Relaxed structures from a DFT study of CHCHCH adsorbed on Si-terminated tetragonal MoSi2(112)

They can include metastable forms and reference structures, such as a clean host or a free molecule. Learned potentials proposed many of the starting structures, and made any amorphous part.

A slab (C3H3Mo24Si60), relaxed in rev-vdW-DF2 with the first 48 atoms held:
90
Lattice="12.8556 0 0 -3.222 9.6417 0 0 0 25" pbc="T T F"
Si 3.178 3.18 6
Si 9.606 3.18 6
Si -0.039 6.394 6
Si 6.389 6.394 6
Si 3.172 9.608 6
Si 9.6 9.608 6
Si 5.609 2.397 6.673
Si 12.036 2.397 6.673
Si 2.392 5.611 6.673
Si 8.82 5.611 6.673
Si -0.825 8.825 6.673
Si 5.603 8.825 6.673
Mo 1.581 1.583 7.321
Mo 8.009 1.583 7.321
Mo 4.793 4.797 7.321
Mo 11.22 4.797 7.321
Mo 1.576 8.011 7.321
Mo 8.004 8.011 7.321
Si 3.982 0.769 7.968
Si 10.41 0.769 7.968
Si 0.765 3.983 7.968
Si 7.193 3.983 7.968
Si 3.977 7.197 7.968
Si 10.404 7.197 7.968
Si 3.196 3.199 8.641
Si 9.624 3.199 8.641
Si -0.02 6.413 8.641
Si 6.407 6.413 8.641
Si 3.191 9.627 8.641
Si 9.619 9.627 8.641
Mo 5.597 2.385 9.289
Mo 12.024 2.385 9.289
Mo 2.38 5.599 9.289
Mo 8.808 5.599 9.289
Mo -0.836 8.813 9.289
Mo 5.591 8.813 9.289
Si 1.57 1.571 9.937
Si 7.997 1.571 9.937
Si 4.781 4.785 9.937
Si 11.209 4.785 9.937
Si 1.564 7.999 9.937
Si 7.992 7.999 9.937
Si 4 0.787 10.609
Si 10.428 0.787 10.609
Si 0.784 4.001 10.609
Si 7.212 4.001 10.609
Si 3.995 7.215 10.609
Si 10.423 7.215 10.609
Mo 3.2 3.205 11.323
Mo 9.611 3.188 11.262
Mo -0.023 6.409 11.283
Mo 6.402 6.404 11.258
Mo 3.183 9.628 11.258
Mo 9.605 9.615 11.26
Si 12.027 2.394 11.848
Si 8.83 5.615 11.847
Si 5.606 8.837 11.845
Si 5.614 2.39 11.872
Si 2.395 5.615 11.871
Si -0.819 8.814 11.854
Si 4.799 4.849 12.633
Si 1.533 1.552 12.668
Si 8 1.588 12.744
Si 11.207 4.8 12.743
Si 1.581 8.018 12.743
Si 7.994 8.018 12.727
Mo 4.014 0.796 13.148
Mo 4.003 7.242 13.127
Mo 10.443 0.809 13.172
Mo 0.797 4.007 13.157
Mo 7.223 4.029 13.168
Mo -2.41 7.232 13.181
Si 6.372 0.017 13.866
Si 9.574 3.21 13.857
Si -0.036 6.421 13.879
Si 6.347 6.419 13.856
Si 9.567 9.635 13.871
Si 2.971 3.028 13.954
Si 11.983 2.565 14.327
Si 8.743 5.776 14.316
Si 5.561 8.916 14.313
Si -0.899 9.025 14.325
Si 5.527 2.652 14.402
Si 2.305 5.772 14.418
C 4.044 3.237 15.545
H 3.845 2.309 16.114
C 3.102 5.507 16.097
C 3.875 4.435 16.395
H 3.036 6.322 16.828
H 4.375 4.4 17.373

A slab (C3H3Mo24Si60), relaxed in rev-vdW-DF2 with the first 48 atoms held:
90
Lattice="12.8556 0 0 -3.222 9.6417 0 0 0 25" pbc="T T F"
Si 3.178 3.18 6
Si 9.606 3.18 6
Si -0.039 6.394 6
Si 6.389 6.394 6
Si 3.172 9.608 6
Si 9.6 9.608 6
Si 5.609 2.397 6.673
Si 12.036 2.397 6.673
Si 2.392 5.611 6.673
Si 8.82 5.611 6.673
Si -0.825 8.825 6.673
Si 5.603 8.825 6.673
Mo 1.581 1.583 7.321
Mo 8.009 1.583 7.321
Mo 4.793 4.797 7.321
Mo 11.22 4.797 7.321
Mo 1.576 8.011 7.321
Mo 8.004 8.011 7.321
Si 3.982 0.769 7.968
Si 10.41 0.769 7.968
Si 0.765 3.983 7.968
Si 7.193 3.983 7.968
Si 3.977 7.197 7.968
Si 10.404 7.197 7.968
Si 3.196 3.199 8.641
Si 9.624 3.199 8.641
Si -0.02 6.413 8.641
Si 6.407 6.413 8.641
Si 3.191 9.627 8.641
Si 9.619 9.627 8.641
Mo 5.597 2.385 9.289
Mo 12.024 2.385 9.289
Mo 2.38 5.599 9.289
Mo 8.808 5.599 9.289
Mo -0.836 8.813 9.289
Mo 5.591 8.813 9.289
Si 1.57 1.571 9.937
Si 7.997 1.571 9.937
Si 4.781 4.785 9.937
Si 11.209 4.785 9.937
Si 1.564 7.999 9.937
Si 7.992 7.999 9.937
Si 4 0.787 10.609
Si 10.428 0.787 10.609
Si 0.784 4.001 10.609
Si 7.212 4.001 10.609
Si 3.995 7.215 10.609
Si 10.423 7.215 10.609
Mo 3.183 3.188 11.26
Mo 9.62 3.188 11.269
Mo -0.032 6.403 11.265
Mo 6.396 6.406 11.263
Mo 3.177 9.62 11.257
Mo 9.604 9.619 11.255
Si 5.62 2.397 11.847
Si 2.397 5.567 11.835
Si 8.838 5.604 11.842
Si -0.848 8.834 11.847
Si 5.606 8.824 11.845
Si -0.794 2.396 11.873
Si 1.57 8.076 12.616
Si 7.998 1.596 12.739
Si 4.771 4.817 12.737
Si 11.226 4.817 12.705
Si 7.99 8.031 12.727
Si 1.559 1.58 12.786
Mo 4.021 0.809 13.17
Mo 10.444 0.793 13.155
Mo 0.815 4.016 13.23
Mo 7.238 4.03 13.173
Mo -2.418 7.246 13.162
Mo 4.005 7.256 13.166
Si 6.359 0.023 13.857
Si 12.841 0.008 13.855
Si 3.135 3.232 13.857
Si 9.564 3.247 13.853
Si 6.322 6.44 13.861
Si 2.07 6.079 14.183
Si 5.476 2.663 14.315
Si 8.669 5.898 14.304
Si -0.697 8.777 14.294
Si 5.508 9.056 14.315
Si 11.815 2.581 14.36
Si -0.326 6.216 14.368
C 0.208 3.343 15.469
H 0.88 2.585 15.892
C -0.581 5.633 16.119
C -0.223 4.366 16.429
H -1.006 6.29 16.885
H -0.28 4.034 17.477

A slab (C3H3Mo24Si60), relaxed in rev-vdW-DF2 with the first 48 atoms held:
90
Lattice="12.8556 0 0 -3.222 9.6417 0 0 0 25" pbc="T T F"
Si 3.178 3.18 6
Si 9.606 3.18 6
Si -0.039 6.394 6
Si 6.389 6.394 6
Si 3.172 9.608 6
Si 9.6 9.608 6
Si 5.609 2.397 6.673
Si 12.036 2.397 6.673
Si 2.392 5.611 6.673
Si 8.82 5.611 6.673
Si -0.825 8.825 6.673
Si 5.603 8.825 6.673
Mo 1.581 1.583 7.321
Mo 8.009 1.583 7.321
Mo 4.793 4.797 7.321
Mo 11.22 4.797 7.321
Mo 1.576 8.011 7.321
Mo 8.004 8.011 7.321
Si 3.982 0.769 7.968
Si 10.41 0.769 7.968
Si 0.765 3.983 7.968
Si 7.193 3.983 7.968
Si 3.977 7.197 7.968
Si 10.404 7.197 7.968
Si 3.196 3.199 8.641
Si 9.624 3.199 8.641
Si -0.02 6.413 8.641
Si 6.407 6.413 8.641
Si 3.191 9.627 8.641
Si 9.619 9.627 8.641
Mo 5.597 2.385 9.289
Mo 12.024 2.385 9.289
Mo 2.38 5.599 9.289
Mo 8.808 5.599 9.289
Mo -0.836 8.813 9.289
Mo 5.591 8.813 9.289
Si 1.57 1.571 9.937
Si 7.997 1.571 9.937
Si 4.781 4.785 9.937
Si 11.209 4.785 9.937
Si 1.564 7.999 9.937
Si 7.992 7.999 9.937
Si 4 0.787 10.609
Si 10.428 0.787 10.609
Si 0.784 4.001 10.609
Si 7.212 4.001 10.609
Si 3.995 7.215 10.609
Si 10.423 7.215 10.609
Mo -0.031 6.399 11.248
Mo 3.189 3.19 11.266
Mo 9.621 3.196 11.277
Mo 6.399 6.4 11.258
Mo 3.189 9.617 11.258
Mo 9.611 9.618 11.252
Si 12.035 2.408 11.845
Si 2.395 5.62 11.841
Si 5.604 8.828 11.848
Si 5.609 2.4 11.857
Si 8.809 5.628 11.891
Si -0.815 8.819 11.88
Si 1.615 1.568 12.712
Si 8.006 1.554 12.712
Si 4.803 4.778 12.738
Si 11.242 4.786 12.714
Si 8.012 7.988 12.696
Si 1.576 8.007 12.753
Mo 4.016 0.787 13.181
Mo 10.465 0.8 13.174
Mo 0.809 4.025 13.171
Mo 7.247 4.021 13.184
Mo 4.017 7.233 13.164
Mo -2.416 7.264 13.169
Si -0.007 6.383 13.821
Si -3.179 9.565 13.819
Si 3.217 3.134 13.875
Si 9.633 3.062 13.86
Si 6.432 6.338 13.863
Si 3.207 9.569 13.867
Si -0.5 2.229 14.306
Si 5.803 2.311 14.32
Si 2.581 5.536 14.305
Si 5.861 8.685 14.315
Si 9.302 5.322 14.397
Si -0.63 8.675 14.528
C 9.749 6.849 15.356
H 8.744 7.249 15.602
C -1.104 8.101 16.264
C -2.166 7.266 16.418
H -0.555 8.421 17.156
H 10.417 6.958 17.439

A slab (C3H3Mo24Si60), relaxed in rev-vdW-DF2 with the first 48 atoms held:
90
Lattice="12.8556 0 0 -3.222 9.6417 0 0 0 25" pbc="T T F"
Si 3.178 3.18 6
Si 9.606 3.18 6
Si -0.039 6.394 6
Si 6.389 6.394 6
Si 3.172 9.608 6
Si 9.6 9.608 6
Si 5.609 2.397 6.673
Si 12.036 2.397 6.673
Si 2.392 5.611 6.673
Si 8.82 5.611 6.673
Si -0.825 8.825 6.673
Si 5.603 8.825 6.673
Mo 1.581 1.583 7.321
Mo 8.009 1.583 7.321
Mo 4.793 4.797 7.321
Mo 11.22 4.797 7.321
Mo 1.576 8.011 7.321
Mo 8.004 8.011 7.321
Si 3.982 0.769 7.968
Si 10.41 0.769 7.968
Si 0.765 3.983 7.968
Si 7.193 3.983 7.968
Si 3.977 7.197 7.968
Si 10.404 7.197 7.968
Si 3.196 3.199 8.641
Si 9.624 3.199 8.641
Si -0.02 6.413 8.641
Si 6.407 6.413 8.641
Si 3.191 9.627 8.641
Si 9.619 9.627 8.641
Mo 5.597 2.385 9.289
Mo 12.024 2.385 9.289
Mo 2.38 5.599 9.289
Mo 8.808 5.599 9.289
Mo -0.836 8.813 9.289
Mo 5.591 8.813 9.289
Si 1.57 1.571 9.937
Si 7.997 1.571 9.937
Si 4.781 4.785 9.937
Si 11.209 4.785 9.937
Si 1.564 7.999 9.937
Si 7.992 7.999 9.937
Si 4 0.787 10.609
Si 10.428 0.787 10.609
Si 0.784 4.001 10.609
Si 7.212 4.001 10.609
Si 3.995 7.215 10.609
Si 10.423 7.215 10.609
Mo 3.192 3.203 11.266
Mo 9.616 3.199 11.287
Mo -0.036 6.4 11.276
Mo 6.396 6.4 11.256
Mo 3.188 9.607 11.26
Mo 9.622 9.63 11.3
Si 5.63 2.361 11.834
Si 12.034 2.397 11.892
Si 2.327 5.645 11.858
Si 8.827 5.61 11.861
Si -0.806 8.818 11.882
Si 5.593 8.806 11.854
Si 1.612 1.633 12.489
Si 4.841 4.824 12.566
Si 7.981 1.58 12.735
Si 7.973 8.01 12.697
Si 11.21 4.811 12.759
Si 1.569 7.979 12.83
Mo 4.03 0.805 13.137
Mo 10.444 0.791 13.16
Mo 0.79 3.993 13.187
Mo 7.206 4.034 13.187
Mo 4.021 7.202 13.184
Mo -2.419 7.257 13.181
Si 9.5 3.234 13.872
Si -0.007 6.39 13.896
Si 6.354 6.451 13.858
Si 3.116 9.631 13.875
Si 9.502 9.574 13.914
Si 5.274 2.768 14.21
Si 2.873 5.132 14.192
Si 8.687 5.925 14.332
Si 5.49 9.056 14.328
Si 11.729 2.624 14.382
Si 2.732 2.657 14.414
Si -0.836 9.029 14.399
C 1.118 0.511 15.341
C 0.352 3.013 15.366
C 1.43 1.967 15.71
H 0.294 3.845 16.076
H -2.558 9.6 16.186
H 1.724 2.028 16.771

A slab (C3H3Mo24Si60), relaxed in rev-vdW-DF2 with the first 48 atoms held:
90
Lattice="12.8556 0 0 -3.222 9.6417 0 0 0 25" pbc="T T F"
Si 3.178 3.18 6
Si 9.606 3.18 6
Si -0.039 6.394 6
Si 6.389 6.394 6
Si 3.172 9.608 6
Si 9.6 9.608 6
Si 5.609 2.397 6.673
Si 12.036 2.397 6.673
Si 2.392 5.611 6.673
Si 8.82 5.611 6.673
Si -0.825 8.825 6.673
Si 5.603 8.825 6.673
Mo 1.581 1.583 7.321
Mo 8.009 1.583 7.321
Mo 4.793 4.797 7.321
Mo 11.22 4.797 7.321
Mo 1.576 8.011 7.321
Mo 8.004 8.011 7.321
Si 3.982 0.769 7.968
Si 10.41 0.769 7.968
Si 0.765 3.983 7.968
Si 7.193 3.983 7.968
Si 3.977 7.197 7.968
Si 10.404 7.197 7.968
Si 3.196 3.199 8.641
Si 9.624 3.199 8.641
Si -0.02 6.413 8.641
Si 6.407 6.413 8.641
Si 3.191 9.627 8.641
Si 9.619 9.627 8.641
Mo 5.597 2.385 9.289
Mo 12.024 2.385 9.289
Mo 2.38 5.599 9.289
Mo 8.808 5.599 9.289
Mo -0.836 8.813 9.289
Mo 5.591 8.813 9.289
Si 1.57 1.571 9.937
Si 7.997 1.571 9.937
Si 4.781 4.785 9.937
Si 11.209 4.785 9.937
Si 1.564 7.999 9.937
Si 7.992 7.999 9.937
Si 4 0.787 10.609
Si 10.428 0.787 10.609
Si 0.784 4.001 10.609
Si 7.212 4.001 10.609
Si 3.995 7.215 10.609
Si 10.423 7.215 10.609
Mo 3.189 3.188 11.264
Mo 9.636 3.19 11.264
Mo -0.029 6.405 11.26
Mo 6.394 6.409 11.274
Mo 3.183 9.623 11.278
Mo 9.614 9.613 11.267
Si 12.037 2.393 11.845
Si 5.606 8.827 11.848
Si 5.618 2.404 11.852
Si 2.388 5.618 11.852
Si 8.815 5.637 11.878
Si -0.827 8.829 11.852
Si -1.593 4.79 12.639
Si 1.598 1.57 12.723
Si 7.999 1.597 12.711
Si 4.785 4.761 12.712
Si 1.571 8.007 12.738
Si 7.987 7.97 12.798
Mo 7.263 4.017 13.103
Mo 4.027 0.817 13.191
Mo 10.447 0.805 13.164
Mo 0.8 4.019 13.17
Mo 3.993 7.235 13.173
Mo 10.437 7.216 13.189
Si 9.63 3.084 13.862
Si 3.225 3.155 13.865
Si -0.013 6.362 13.858
Si 6.283 6.4 13.878
Si 3.202 9.626 13.873
Si 9.633 9.558 13.863
Si -0.599 2.276 14.312
Si 2.551 5.532 14.339
Si -0.627 8.744 14.319
Si 5.718 8.819 14.322
Si 5.853 2.385 14.424
Si 9.135 5.33 14.364
C 7.236 5.3 15.232
H 7.563 6.217 15.764
C 6.066 3.161 16.112
C 6.652 4.382 16.25
H 5.68 2.686 17.021
H 6.702 4.786 17.271
